Relaxed surfaces of Na2H14P2O13 (C2/c)

Miller indices refer to the conventional cell with roughly a = 14.2 Å, b = 7.0 Å, c = 13.5 Å, beta = 117.7°. A slab's termination, or an adsorbate's site, needn't be the most stable one. Unless it was free, the lattice is the bulk crystal's, which may come from another functional.

A (11-1) slab (56 H, 8 Na, 52 O and 8 P atoms), relaxed in r2SCAN+rVV10:
124
Lattice="7.7299 0 0 -0.699 12.1886 0 0 0 27.7041" pbc="T T F"
H 4.715 3.89 7.828
O 7.071 1.334 8.164
H 0.3 1.497 8.248
O 3.827 4.047 8.17
O 6.633 7.907 8.3
H 6.951 0.451 8.613
H 6.28 7.056 8.593
H -0.161 7.93 8.593
Na 5.079 9.472 8.853
H 6.563 2.184 9.099
H 1.882 7.063 9.225
O 1.569 7.985 9.178
H 2.345 10.773 9.189
O 1.675 1.889 9.495
P 3.835 4.885 9.52
O 4.951 5.884 9.53
O 3.264 10.823 9.47
H 2.64 1.777 9.584
O 6.156 11.334 9.567
H 3.465 11.769 9.611
O 2.441 5.368 9.773
O 6.281 2.909 9.858
H 1.581 8.264 10.11
H 1.292 1.283 10.168
O 4.337 1.326 10.314
Na 0.742 3.905 10.348
H 4.666 7.398 10.446
H 6.337 5.643 10.606
O 4.091 3.809 10.686
P 5.083 2.538 10.793
O 4.723 8.282 10.859
P 6.673 11.353 10.969
O -0.138 10.036 11.076
O 7.123 5.567 11.187
O 0.461 0.354 11.397
H 5.52 8.229 11.43
H 2.487 5.834 11.542
H 7.206 6.451 11.597
H 3.553 0.433 11.712
Na 3.45 9.968 11.777
O 1.626 8.618 11.978
O 5.503 11.088 11.989
H 1.406 12.181 12.012
O 5.487 2.56 12.245
H 0.585 1.983 12.277
H 2.273 7.155 12.323
P 0.241 9.083 12.318
O 2.333 12.033 12.294
O 2.559 6.209 12.445
O 0.806 2.905 12.503
O 6.911 8.031 12.471
H 5.508 11.702 12.807
H 1.66 2.859 12.979
H 4.042 2.879 13.218
Na 6.721 4.291 13.192
H 4.266 6.159 13.161
H 6.02 1.36 13.286
H 5.653 6.848 13.341
H 1.493 5.782 13.463
O 5.13 6.074 13.61
O 0.276 10.045 13.564
O 3.266 2.879 13.823
O 6.187 0.585 13.881
O 0.748 5.609 14.141
O 3.624 9.579 14.094
H -0.469 9.872 14.242
H 3.433 2.105 14.418
H 3.101 8.806 14.363
H 5.411 0.586 14.486
H 4.489 9.494 14.543
Na 2.033 11.363 14.512
H 0.063 0.606 14.725
H 3.247 3.951 14.898
O 0.917 0.56 15.202
O 1.843 7.622 15.233
O 6.195 9.445 15.259
H 1.138 1.482 15.427
O 6.422 3.621 15.41
P 0.783 6.571 15.386
H 6.481 8.499 15.381
O 3.966 0.905 15.459
H 7.348 3.473 15.692
O 3.251 4.566 15.715
O 7.128 7.035 15.726
Na 5.304 5.686 15.927
H 5.9 3.032 15.992
H 1.548 9.203 16.107
H 6.267 9.82 16.162
O 1.262 3.111 16.308
H 3.234 7.425 16.274
O 1.631 10.087 16.517
O 1.162 5.617 16.628
P 2.081 4.3 16.735
O 4.031 7.371 16.845
P 4.37 0.927 16.911
O 4.663 11.845 17.018
H 2.417 10.011 17.098
H 4.088 8.255 17.259
O 5.116 2.139 17.39
Na 0.283 11.749 17.356
H 0.431 2.182 17.536
H 7.174 7.39 17.594
O 3.172 0.556 17.846
O 6.313 10.285 17.931
H 6.813 1.688 18.12
H 5.289 3.885 18.093
O 2.598 4.319 18.137
O 0.048 1.576 18.209
O 5.49 4.83 18.234
O 3.803 9.769 18.175
P 4.92 10.769 18.184
H 6.409 4.881 18.515
O 7.185 7.668 18.526
H 6.872 8.59 18.479
H 2.89 1.281 18.605
Na 3.675 6.182 18.851
H 2.502 3.014 19.091
H 1.185 7.724 19.112
H 2.474 8.598 19.111
O 2.121 7.747 19.404
H 1.423 1.968 19.456
O 2.382 2.13 19.541
O 4.927 11.607 19.534
H 4.039 11.763 19.876

A (001) slab (28 H, 4 Na, 26 O and 4 P atoms), relaxed in r2SCAN+rVV10:
62
Lattice="6.8141 0 0 3.407 6.9386 0 0 0 26.0425" pbc="T T F"
H 2.28 2.66 7.237
O 6.202 1.97 7.817
H 9.186 5.884 7.754
H 6.037 6.477 8.081
O 2.515 2.761 8.166
H 3.382 3.271 8.19
H 5.955 0.405 8.262
O 4.788 4.086 8.321
O 9.22 6.403 8.562
H 2.571 0.959 8.696
P 5.848 3.097 8.719
H 7.99 3.452 8.828
O 2.578 0.009 8.92
O 7.157 3.91 9.131
Na 4.197 5.737 9.93
O 5.287 2.523 10.126
Na 7.638 5.916 10.316
O 7.193 1.009 10.834
H 1.248 1.417 11.192
P 5.905 1.729 11.371
O 2.58 4.791 11.438
H 2.564 3.832 11.626
O 4.847 0.71 11.704
H 3.31 1.541 11.71
O 5.81 5.342 11.651
O 2.46 2.012 11.881
H 5.977 4.41 11.903
H 2.892 5.214 12.258
O 6.248 2.729 12.439
H 5.255 5.689 12.379
H 2.247 1.777 12.819
H 4.567 0.012 13.224
O 3.973 5.998 13.604
H 4.966 3.038 13.664
H 7.329 3.513 13.785
H 4.244 4.317 14.139
O 7.761 6.715 14.162
H 3.504 0.248 14.332
O 1.967 1.079 14.339
O 4.411 3.385 14.392
H 7.657 4.895 14.416
O 7.641 3.936 14.604
P 0.909 0.06 14.671
H 5.566 0.372 14.851
O 6.435 0.78 15.208
Na 2.583 2.811 15.726
O 4.934 6.204 15.916
Na 6.024 2.99 16.113
O 3.064 4.817 16.911
O 4.236 1.78 17.123
H 9.045 5.275 17.214
H 4.243 0.829 17.347
P 4.373 5.63 17.323
O 7.815 2.324 17.481
O 5.433 4.641 17.721
H 0.859 1.383 17.781
H 6.839 5.456 17.853
O 7.706 5.966 17.877
H 4.184 2.25 17.961
O 4.019 6.757 18.225
H 7.849 2.843 18.289
H 7.941 6.067 18.805

A (111) slab (84 H, 12 Na, 78 O and 12 P atoms), relaxed in r2SCAN+rVV10:
186
Lattice="7.7299 0 0 -2.4222 14.6199 0 0 0 30.5098" pbc="T T F"
H 0.508 7.906 7.279
H 4.768 0.61 7.377
H 1.174 4.23 8.006
O 5.271 0.362 8.157
H 6.003 1.035 8.19
O 7.136 2.275 8.165
O 0.753 7.635 8.169
H 2.437 9.727 8.278
H -0.223 6.389 8.545
O 1.515 3.628 8.681
O -0.802 5.596 8.746
H 2.474 6.948 8.798
H 0.327 8.324 8.797
O 2.976 10.319 8.812
Na 3 12.747 8.845
O 3.272 6.477 9.078
H 3.753 9.76 9.082
P 0.317 2.7 9.25
H 3.937 7.165 9.259
O -0.881 13.776 9.268
H 1.405 0.093 9.515
O 5.01 8.72 9.583
H -1.686 13.35 9.604
H 4.048 1.441 9.71
O -0.211 9.325 9.757
Na 3.582 4.346 9.896
H 0.456 13.12 10.036
O 0.974 1.682 10.132
O -0.449 3.664 10.289
P -0.846 5.221 10.272
P 6.132 9.366 10.331
O 1.311 12.713 10.332
O 4.111 2.034 10.472
O 5.831 10.947 10.456
O 4.418 12.925 10.566
O 5.482 5.234 10.813
Na 1.565 10.384 10.833
H 4.95 1.735 10.877
O 0.19 5.986 11.046
H 7.293 1.15 11.131
H 4.076 14.446 11.096
H 1.547 13.117 11.183
O 6.446 0.759 11.439
H 1.295 7.531 11.351
P 4.899 11.801 11.445
H 1.573 4.98 11.536
H 4.672 6.482 11.71
O 2.344 4.446 11.825
O 1.804 8.234 11.789
O 6.188 8.875 11.835
O 3.701 10.854 11.815
Na 2.147 2.068 12.044
H 2.677 7.837 11.975
H 5.43 8.247 12.086
H 5.552 4.159 12.253
O 4.364 7.159 12.357
H -1.169 13.747 12.638
O 5.692 12.177 12.663
H 2.407 4.64 12.782
H -0.128 6.254 12.789
H 3.719 10.536 12.792
H -0.414 11.419 12.784
O -0.615 14.531 12.827
H 6.376 0.447 12.905
O 0.49 11.054 12.881
H 0.29 14.169 12.921
O 1.918 13.457 13.001
O 5.63 3.725 13.132
H 1.048 11.836 13.052
H 4.447 6.708 13.226
H 4.565 2.709 13.452
H -0.389 3.078 13.536
Na 0.173 8.84 13.505
O 3.794 2.092 13.736
O -0.09 6.457 13.745
O 0.478 2.69 13.757
H 5.327 4.425 13.766
O 6.34 0.132 13.882
H 0.671 5.932 14.067
H 0.981 3.407 14.181
P 2.706 13.817 14.225
O 3.729 10.234 14.269
O 2.082 4.906 14.534
H 2.913 9.779 14.582
H 3.628 11.154 14.624
H -1.788 12.476 14.559
O 4.548 5.605 14.652
Na 0.711 0.588 14.86
H 5.295 9.467 14.854
O 6.142 9.042 15.091
O 3.15 12.69 15.115
O 4.197 0.078 15.199
P 3.855 1.648 15.244
P 3.176 5.625 15.266
O 2.834 7.195 15.311
O 1.459 9.203 15.395
O -1.533 12.851 15.419
Na 6.32 6.685 15.65
H -0.686 12.426 15.656
O 2.483 1.668 15.858
H 0.981 10.739 15.886
H 1.696 12.114 15.928
O 4.948 2.367 15.976
H -1.334 9.417 15.951
O 0.88 11.659 16.24
H 6.05 3.866 16.329
P 1.902 8.076 16.284
H 6.36 1.341 16.443
O 0.691 7.141 16.628
H 1.704 2.848 16.744
O 7.121 0.816 16.764
O 6.552 4.583 16.753
O 3.237 5.181 16.774
H -0.31 4.195 16.974
Na 4.436 13.053 17.005
H 2.466 4.564 17.057
H 2.583 0.565 17.284
O 1.401 3.548 17.378
O 2.691 8.436 17.509
H 3.56 10.057 17.458
H 0.655 6.826 17.605
H 4.318 7.724 17.589
O 4.119 10.839 17.628
H 7.159 1.019 17.721
H 4.624 2.633 17.728
O 5.223 7.362 17.683
H 5.023 10.474 17.726
H 0.889 11.357 17.718
O -1.083 9.716 17.847
H 5.778 8.146 17.872
O 2.667 0.114 18.152
H 1.479 3.114 18.257
H -0.822 13.646 18.424
Na 4.884 5.205 18.466
H 1.932 14.056 18.534
O 4.687 2.827 18.685
O 0.908 11.039 18.695
O -1.58 13.018 18.675
O 2.805 13.659 18.72
H 2.359 0.791 18.8
H 5.458 2.293 18.974
O 0.585 6.514 19.071
P -0.291 10.092 19.065
H 3.314 14.362 19.158
H 3.062 8.776 19.327
H -0.262 6.123 19.379
H 0.533 7.447 19.414
O 6.841 1.287 19.464
H 2.081 5.538 19.633
O 1.549 2.039 19.697
Na 3.043 11.509 19.677
O 0.19 8.968 19.944
O 2.92 5.239 20.038
O -1.223 10.945 20.053
P 0.147 2.052 20.237
O -0.25 3.609 20.221
O 3.298 9.18 20.178
P -1.523 12.527 20.178
O 6.057 5.591 20.378
H 4.153 8.773 20.474
Na 3.449 2.927 20.614
H 2.983 5.832 20.8
O 4.82 12.568 20.753
H 6.295 8.543 20.906
O -0.402 13.173 20.927
H 5.626 7.18 20.995
O 5.49 8.117 21.242
H 3.094 0.108 21.25
P 6.713 4.573 21.259
O 3.759 0.796 21.432
H 0.856 12.133 21.427
H 4.557 0.325 21.712
Na 1.609 9.146 21.665
O 1.633 11.573 21.697
H 4.281 13.569 21.713
O 0.103 1.677 21.764
O 5.516 3.645 21.829
H 7.254 0.884 21.965
H 2.171 12.166 22.232
O -0.105 4.998 22.345
H 1.028 6.238 22.319
O 3.856 14.257 22.341
O 1.76 6.911 22.353
H 5.857 3.043 22.504
H 2.263 6.663 23.133
H 4.101 13.987 23.231

A (110) slab (56 H, 8 Na, 52 O and 8 P atoms), relaxed in r2SCAN+rVV10:
124
Lattice="7.7299 0 0 2.3044 11.9892 0 0 0 28.1484" pbc="T T F"
Na 7.723 9.245 7.866
H 5.392 4.591 8.032
H 7.095 6.355 8.589
O 7.655 7.14 8.678
H 6.954 0.221 8.794
O 7.006 1.205 8.836
O 5.676 4.82 8.922
H 7.95 1.382 9.008
H 5.039 10.076 9.045
O 5.999 10.117 8.981
O 9.12 10.513 9.016
H 8.497 6.811 9.109
H 5.16 5.649 9.204
H 6.276 10.841 9.588
O 4.606 6.954 9.744
O 2.893 8.691 9.672
H 7.309 4.309 9.796
H 4.594 3.796 9.851
O 2.116 6.286 9.851
H 1.049 4.693 10.142
O 1.678 0.945 10.218
H 6.486 1.395 10.186
P 1.941 9.858 10.248
H 2.641 0.842 10.304
O 3.851 3.327 10.301
O 8.104 4.005 10.254
P 3.218 7.209 10.253
Na 6.399 8.17 10.522
H 1.305 0.104 10.554
O 6.603 11.97 10.892
O 8.517 9.1 11.005
O 6.31 1.52 11.209
O 2.752 10.692 11.197
H 4.333 10.007 11.714
H 5.775 10.548 11.749
O 3.271 7.414 11.818
P 5.092 0.801 11.868
Na 0.715 2.414 11.866
P 3.876 3.483 11.866
O 5.252 9.74 11.92
H 8.528 9.22 12.031
H 6.094 5.866 12.117
O 6.586 6.698 12.245
O 4.981 4.399 12.302
H 2.511 6.957 12.325
O 4.161 1.996 12.41
O 2.502 3.762 12.401
H 7.481 6.436 12.545
H 1.742 5.219 12.72
H 2.938 11.76 12.749
O 1.45 6.111 13.041
O 5.512 0.115 13.144
H 6.398 3.674 13.073
O 0.89 0.471 13.373
H 8.343 10.548 13.391
Na 4.933 7.997 13.47
O 8.486 9.569 13.481
O 7.173 3.347 13.575
H 1.724 0.171 13.783
H 4.569 5.347 13.784
H 1.525 6.035 14.018
H 7.685 9.273 13.973
H 2.503 3.236 14.13
H 6.377 11.987 14.176
H 7.188 3.923 14.364
H 2.304 9.1 14.366
O 4.584 5.924 14.573
Na 6.824 1.274 14.678
O 5.576 11.691 14.668
O 3.138 8.8 14.775
H 5.718 10.712 14.757
O 6.246 9.156 15.004
O 2.577 3.16 15.107
H 5.359 5.596 15.076
H 2.285 4.052 15.429
H 3.394 9.5 15.4
H 4.277 2.835 15.604
O 1.525 5.509 15.747
O 7.596 7.275 15.739
H 1.517 2.314 15.824
O 6.776 4.872 15.847
O 5.172 2.573 15.904
H 5.663 3.405 16.032
H 3.23 0.051 16.117
O 8.809 11.52 16.228
O 0.756 1.857 16.331
P 7.881 5.788 16.283
Na 3.313 6.857 16.282
P 6.665 8.47 16.28
H 8.287 10.712 16.399
H 9.729 11.253 16.435
O 5.447 7.751 16.939
O 3.58 10.568 16.951
O 3.241 0.171 17.143
O 7.459 9.29 17.256
Na 5.358 1.101 17.626
H 2.723 9.167 17.594
O 7.907 5.944 17.848
H 9.117 8.429 17.845
P 0.81 2.062 17.896
O 3.654 5.266 17.895
O 2.35 8.326 17.93
P 4.391 11.402 17.9
H 2.979 4.578 18.007
H 5.271 7.876 17.962
O 1.911 2.985 18.297
H 7.164 5.475 18.297
O 7.151 2.317 18.405
H 4.448 4.962 18.353
O 1.134 0.58 18.476
H 7.785 10.419 18.56
H 6.597 3.622 18.944
H 3.261 2.46 19.04
H 3.807 7.889 19.14
O 4.942 10.747 19.133
H 9.023 11.185 19.103
O 6.081 4.451 19.226
O 8.063 11.143 19.167
O 4.751 8.066 19.312
H 4.803 9.05 19.354
O 4.102 2.131 19.47
H 4.663 2.916 19.559
H 6.365 4.68 20.116
Na 4.035 0.026 20.283
